Relaxed structures: Fm-3m Al(100) on Fm-3m TiN(100)

9 cells of Al(100) on 8 of TiN(100), with [01-1] along [001]; the film is strained by +0.3% and +0.3% in the plane and −0.3% along its normal. The learned potential PET-MAD placed the film on the substrate, for up to three pairs of terminations. DFT then relaxed up to 6 Å on each side of the interface, with the rest of the substrate held and the rest of the film rigid, and the same atoms of each slab alone.

The interface (Al54N48Ti48), relaxed in r2SCAN+rVV10:
150
Lattice="5.9858 5.9858 0 -5.9858 5.9858 0 0 0 38.4" pbc="T T F"
N -2.991 2.993 7.55
N 0.001 2.993 7.55
N -5.984 5.985 7.55
N -2.992 5.985 7.55
N 0.001 5.985 7.55
N 2.994 5.985 7.55
N -2.992 8.978 7.55
N 0.001 8.978 7.55
Ti -1.496 4.487 7.732
Ti 1.496 4.487 7.732
Ti -4.489 7.48 7.732
Ti -1.496 7.48 7.732
Ti 1.496 7.48 7.732
Ti 4.489 7.48 7.732
Ti -1.496 10.473 7.732
Ti 1.496 10.473 7.732
Ti -0.002 2.991 9.733
Ti 2.991 2.991 9.733
N -1.497 4.488 9.713
N 1.496 4.488 9.713
Ti -2.995 5.984 9.733
Ti -0.002 5.984 9.733
Ti 2.991 5.984 9.733
Ti 5.984 5.984 9.733
N -4.49 7.481 9.713
N -1.497 7.481 9.713
N 1.496 7.481 9.713
N 4.489 7.481 9.713
Ti -0.002 8.977 9.733
Ti 2.991 8.977 9.733
N -1.497 10.473 9.713
N 1.496 10.473 9.713
Ti 1.494 1.496 11.813
N -0.001 2.992 11.843
N 2.992 2.992 11.843
Ti -1.499 4.489 11.813
Ti 1.494 4.489 11.813
Ti 4.487 4.489 11.813
N -2.993 5.984 11.843
N -0.001 5.984 11.843
N 2.992 5.984 11.843
N 5.985 5.984 11.843
Ti -1.499 7.482 11.813
Ti 1.494 7.482 11.813
Ti 4.487 7.482 11.813
N -0.001 8.977 11.843
N 2.992 8.977 11.843
Ti 1.494 10.475 11.813
N 1.486 1.493 13.921
N -1.504 4.484 13.917
N 1.493 4.486 13.921
N 4.481 4.489 13.946
N -1.504 7.481 13.916
N 1.493 7.479 13.921
N 4.482 7.476 13.947
N 1.487 10.472 13.921
Ti -3.004 3.003 13.966
Ti -0.004 3.005 13.967
Ti -5.979 5.98 13.979
Ti -2.991 5.98 13.955
Ti -0.016 5.981 13.953
Ti 2.97 5.981 13.978
Ti -3.003 8.964 13.965
Ti -0.003 8.964 13.966
Ti -1.506 4.481 16.039
Ti -1.506 7.478 16.036
Ti 1.469 1.485 16.052
N -0.017 2.987 16.08
N 2.981 2.984 16.078
Ti 1.491 4.49 16.05
Ti 4.475 4.495 16.114
N -3.004 5.979 16.093
N -0.016 5.98 16.104
N 2.982 5.979 16.094
N 5.968 5.979 16.097
Ti 1.492 7.468 16.051
Ti 4.476 7.462 16.114
N -0.016 8.97 16.08
N 2.982 8.974 16.078
Ti 1.471 10.475 16.051
Ti -3.036 3.05 18.134
Ti 0 3.053 18.135
N -1.516 4.476 18.12
N 1.482 4.477 18.147
N -1.517 7.477 18.112
N 1.485 7.476 18.146
Ti -3.035 8.901 18.134
Ti 0.001 8.9 18.134
N 1.47 1.484 18.154
Ti -5.93 5.972 18.168
Ti -2.966 5.979 18.172
Ti -0.058 5.981 18.2
Ti 2.895 5.973 18.16
N 1.474 10.469 18.156
N 4.468 7.485 18.288
N -1.518 10.45 18.284
Al -1.575 1.718 20.295
Al -1.576 10.155 20.296
Al -3.498 7.998 20.836
Al -3.521 3.818 20.861
Al 0.299 3.847 20.881
Al -1.623 5.904 20.868
Al 2.298 5.921 20.936
Al 0.278 7.967 20.854
Al -5.509 5.921 20.963
Al 4.357 5.909 22.709
Al 0.353 1.919 22.763
Al -1.627 3.866 22.777
Al 2.39 3.911 22.756
Al -3.582 5.905 22.805
Al 0.34 5.905 22.807
Al -1.626 7.936 22.777
Al 2.381 7.897 22.763
Al 0.344 9.889 22.754
Al -1.633 1.895 24.677
Al -3.636 3.904 24.693
Al 0.371 3.905 24.697
Al -5.626 5.9 24.691
Al -1.63 5.901 24.7
Al 2.36 5.901 24.698
Al -3.633 7.901 24.694
Al 0.369 7.9 24.698
Al -1.633 9.907 24.676
Al 0.363 1.911 26.702
Al -1.632 3.907 26.702
Al 2.358 3.907 26.702
Al -3.628 5.902 26.702
Al 0.363 5.902 26.702
Al 4.353 5.902 26.702
Al -1.632 7.897 26.702
Al 2.358 7.897 26.702
Al 0.363 9.892 26.702
Al -1.633 1.91 28.71
Al -3.628 3.905 28.71
Al 0.363 3.905 28.71
Al -5.623 5.901 28.71
Al -1.633 5.901 28.71
Al 2.358 5.901 28.71
Al -3.628 7.896 28.71
Al 0.363 7.896 28.71
Al -1.633 9.891 28.71
Al 0.364 1.909 30.735
Al -1.631 3.904 30.735
Al 2.359 3.904 30.735
Al -3.627 5.9 30.735
Al 0.364 5.9 30.735
Al 4.354 5.9 30.735
Al -1.631 7.895 30.735
Al 2.359 7.895 30.735
Al 0.364 9.89 30.735

The strained slab of Fm-3m Al(100) alone (Al54), relaxed in r2SCAN+rVV10:
54
Lattice="5.9858 5.9858 0 -5.9858 5.9858 0 0 0 24" pbc="T T F"
Al -1.785 1.794 7.122
Al -3.78 3.79 7.122
Al 0.21 3.79 7.122
Al -5.775 5.785 7.122
Al -1.785 5.785 7.122
Al 2.206 5.785 7.122
Al -3.78 7.78 7.122
Al 0.21 7.78 7.122
Al -1.785 9.775 7.122
Al 0.21 1.794 9.065
Al -1.785 3.79 9.065
Al 2.206 3.79 9.065
Al -3.78 5.785 9.065
Al 0.21 5.785 9.065
Al 4.201 5.785 9.065
Al -1.785 7.78 9.065
Al 2.206 7.78 9.065
Al 0.21 9.776 9.065
Al -1.785 1.795 10.974
Al -3.78 3.79 10.974
Al 0.21 3.79 10.974
Al -5.776 5.785 10.974
Al -1.785 5.785 10.974
Al 2.206 5.785 10.974
Al -3.78 7.78 10.974
Al 0.21 7.78 10.974
Al -1.785 9.776 10.974
Al 0.21 1.795 13.008
Al -1.785 3.79 13.008
Al 2.205 3.79 13.008
Al -3.781 5.785 13.008
Al 0.21 5.785 13.008
Al 4.2 5.785 13.008
Al -1.785 7.78 13.008
Al 2.205 7.781 13.008
Al 0.21 9.776 13.008
Al -1.786 1.794 15.016
Al -3.781 3.789 15.016
Al 0.21 3.789 15.016
Al -5.776 5.784 15.016
Al -1.786 5.784 15.016
Al 2.205 5.784 15.016
Al -3.781 7.779 15.016
Al 0.21 7.779 15.016
Al -1.786 9.775 15.016
Al 0.211 1.792 17.04
Al -1.784 3.788 17.04
Al 2.206 3.788 17.04
Al -3.78 5.783 17.04
Al 0.211 5.783 17.04
Al 4.202 5.783 17.04
Al -1.784 7.778 17.04
Al 2.206 7.778 17.04
Al 0.211 9.774 17.04
